Relaxed surfaces of Ca5Al2Bi6 (Pbam)

Miller indices refer to the conventional cell with roughly a = 7.6 Å, b = 23.6 Å, c = 4.6 Å. A slab's termination, or an adsorbate's site, needn't be the most stable one. Unless it was free, the lattice is the bulk crystal's, which may come from another functional.

A (100) slab (8 Al, 24 Bi and 20 Ca atoms), relaxed in r2SCAN+rVV10:
52
Lattice="4.5344 0 0 0 23.3385 0 0 0 34.2048" pbc="T T F"
Bi 0 19.768 7.529
Ca 0 22.777 7.861
Al 2.267 20.414 9.15
Bi 2.267 23.298 9.829
Ca 0 17.659 9.855
Bi 0 14.786 11.399
Ca 0 1.949 11.467
Bi 2.267 4.266 11.474
Bi 2.267 19.044 11.606
Ca 0 21.332 11.908
Al 2.267 14.709 13.001
Bi 2.267 0.04 13.146
Ca 0 5.613 13.3
Ca 0 17.44 13.423
Bi 2.267 11.894 13.573
Al 2.267 2.83 13.844
Ca 0 9.746 14.943
Bi 2.267 7.369 14.998
Bi 0 20.218 15.209
Ca 0 0.071 15.327
Bi 2.267 16.181 15.372
Bi 0 3.217 15.476
Ca 0 13.852 15.458
Bi 2.267 11.657 16.586
Al 2.267 20.544 16.836
Ca 0 6.021 17.021
Ca 0 17.69 17.183
Al 2.267 8.875 17.368
Bi 2.267 23.326 17.619
Ca 0 2.183 18.747
Bi 0 14.886 18.729
Bi 2.267 4.511 18.833
Ca 0 11.74 18.878
Bi 0 8.549 18.996
Bi 2.267 19.038 19.207
Ca 0 21.415 19.261
Al 2.267 14.499 20.361
Bi 2.267 0.225 20.632
Ca 0 5.771 20.782
Ca 0 17.282 20.905
Bi 2.267 11.709 21.059
Al 2.267 3.04 21.204
Ca 0 9.663 22.297
Bi 2.267 7.375 22.599
Ca 0 13.619 22.738
Bi 2.267 15.935 22.731
Bi 0 3.116 22.806
Ca 0 5.989 24.35
Bi 2.267 11.628 24.376
Al 2.267 8.745 25.055
Ca 0 11.108 26.344
Bi 0 8.099 26.676

A (130) slab (8 Al, 24 Bi and 20 Ca atoms), relaxed in r2SCAN+rVV10 with the first 18 atoms held:
52
Lattice="4.5344 0 0 0 32.4088 0 0 0 27.1245" pbc="T T F"
Al 2.267 23.592 11.824
Ca 0 14.277 11.89
Bi 2.267 28.203 12.408
Ca 0 30.925 12.35
Bi 2.267 11.885 12.517
Bi 0 7.958 12.908
Bi 0 24.472 13.229
Al 2.267 16.674 13.285
Ca 0 4.747 13.548
Ca 0 21.257 13.577
Al 2.267 9.329 13.839
Bi 0 1.531 13.896
Bi 0 18.045 14.217
Bi 2.267 14.118 14.608
Bi 2.267 30.209 14.717
Ca 0 27.487 14.774
Ca 0 11.727 15.235
Al 2.267 2.411 15.301
Bi 0 2.938 7.343
Ca 0 32.073 8.326
Bi 0 28.916 8.419
Al 2.267 3.354 8.781
Bi 2.267 24.757 9.264
Bi 2.267 8.592 9.588
Ca 0 6.35 9.709
Ca 0 22.582 9.729
Al 2.267 29.675 9.882
Bi 2.267 0.014 10.529
Bi 2.267 16.134 10.565
Ca 0 26.551 10.626
Ca 0 2.266 10.849
Ca 0 10.318 10.813
Ca 0 18.375 10.983
Bi 2.267 4.591 11.202
Bi 2.267 20.767 11.247
Bi 2.267 5.237 15.878
Bi 2.267 21.413 15.923
Ca 0 7.629 16.141
Ca 0 15.686 16.311
Ca 0 23.737 16.276
Ca 0 31.861 16.498
Bi 2.267 9.87 16.559
Bi 2.267 25.989 16.596
Al 2.267 28.737 17.243
Ca 0 3.421 17.395
Ca 0 19.653 17.415
Bi 2.267 17.411 17.536
Bi 2.267 1.247 17.86
Al 2.267 22.65 18.344
Bi 0 29.496 18.706
Ca 0 26.34 18.798
Bi 0 23.065 19.781

A (110) slab (8 Al, 24 Bi and 20 Ca atoms), relaxed in r2SCAN+rVV10 with the first 30 atoms held:
52
Lattice="4.5344 0 0 0 24.5126 0 0 0 31.6612" pbc="T T F"
Ca 0 17.771 11.931
Ca 0 21.882 12.121
Ca 0 9.507 12.404
Ca 0 13.617 12.594
Ca 0 1.557 13.202
Al 2.267 6.857 13.631
Bi 2.267 23.75 13.552
Bi 2.267 3.98 13.693
Bi 2.267 11.528 13.66
Bi 2.267 16.087 13.741
Bi 0 19.798 14.646
Bi 0 7.678 15.071
Al 2.267 13.711 15.366
Ca 0 4.584 15.831
Ca 0 16.84 15.831
Ca 0 22.838 15.75
Ca 0 10.843 15.911
Al 2.267 19.969 16.295
Bi 0 1.49 16.59
Bi 0 13.883 17.015
Bi 2.267 17.594 17.921
Al 2.267 2.311 18.03
Bi 2.267 5.188 17.969
Bi 2.267 22.153 18.001
Bi 2.267 9.931 18.109
Ca 0 7.611 18.459
Ca 0 20.063 19.068
Ca 0 24.174 19.257
Ca 0 11.799 19.54
Ca 0 15.909 19.73
Bi 0 17.304 7.702
Ca 0 2.002 8.835
Ca 0 20.265 8.784
Al 2.267 17.678 9.27
Bi 0 23.542 9.344
Bi 2.267 2.914 10.641
Bi 2.267 15.296 10.812
Al 2.267 24.461 10.822
Bi 2.267 7.654 10.981
Bi 2.267 19.904 10.968
Ca 0 5.403 11.621
Ca 0 3.779 20.174
Bi 2.267 1.476 20.673
Bi 2.267 6.255 20.826
Al 2.267 9.156 20.764
Bi 2.267 13.866 20.793
Bi 2.267 18.552 21.119
Bi 0 9.813 22.243
Al 2.267 15.963 22.651
Ca 0 13.044 22.875
Ca 0 18.617 23.174
Bi 0 15.835 24.375
